Relaxed point defects in WMoTe4 (P-6m2)

Each is one defect in a periodic cell, named by the atoms that it adds and removes. Nearby atoms may have rearranged, and its site needn't be the most stable one. Unless it was free, the lattice is the bulk crystal's, which may come from another functional.

One Mo vacancy (Mo11Te48W12, net moment 4 μB), relaxed in r2SCAN+rVV10:
71
Lattice="-10.6213 -6.1322 0 10.6213 -6.1322 0 0 0 14.1951" pbc="T T T"
W -1.773 -9.199 0
W 1.773 -9.199 0
W -7.09 -6.129 0
W -3.533 -6.137 0
W 0 -6.149 0
W 3.533 -6.137 0
W 7.09 -6.129 0
W -5.314 -3.073 0
W -1.772 -3.06 0
W 1.772 -3.06 0
W 5.314 -3.073 0
W 0 -0.002 0
Te 0 -10.221 1.798
Te -5.313 -7.154 1.793
Te -1.77 -7.162 1.806
Te 1.77 -7.162 1.806
Te 5.313 -7.154 1.793
Te -7.083 -4.089 1.805
Te -3.539 -4.091 1.796
Te 0 -4.095 1.791
Te 3.539 -4.091 1.796
Te 7.083 -4.089 1.805
Te -1.765 -1.02 1.805
Te 1.765 -1.02 1.805
Te -1.752 -3.112 5.249
Te 1.752 -3.112 5.249
Te -5.246 -3.037 5.25
Te 5.246 -3.037 5.249
Te 0 -6.161 5.318
Te -7.09 -6.119 5.327
Te -3.574 -6.124 5.277
Te 3.573 -6.124 5.278
Te 7.09 -6.12 5.327
Te -1.801 -9.23 5.424
Te 1.8 -9.231 5.426
Te 0 -12.137 5.535
Mo -5.309 -7.172 7.097
Mo 5.309 -7.172 7.098
Mo -1.842 -7.087 7.097
Mo 1.842 -7.087 7.098
Mo -3.523 -4.08 7.098
Mo 0 -4.084 7.098
Mo 3.523 -4.08 7.098
Mo -6.906 -4.043 7.098
Mo 6.906 -4.043 7.097
Mo -1.817 -1.173 7.098
Mo 1.817 -1.173 7.097
Te 0 -12.137 8.66
Te -1.8 -9.231 8.77
Te 1.801 -9.23 8.771
Te 0 -6.161 8.877
Te -7.09 -6.12 8.868
Te -3.573 -6.124 8.917
Te 3.574 -6.124 8.918
Te 7.09 -6.119 8.868
Te -1.752 -3.112 8.946
Te 1.752 -3.112 8.946
Te -5.246 -3.037 8.946
Te 5.246 -3.037 8.946
Te 0 -10.221 12.397
Te -5.313 -7.154 12.402
Te -1.77 -7.162 12.389
Te 1.77 -7.162 12.389
Te 5.313 -7.154 12.402
Te -7.083 -4.089 12.39
Te -3.539 -4.091 12.399
Te 0 -4.095 12.404
Te 3.539 -4.091 12.399
Te 7.083 -4.089 12.39
Te -1.765 -1.02 12.39
Te 1.765 -1.02 12.39
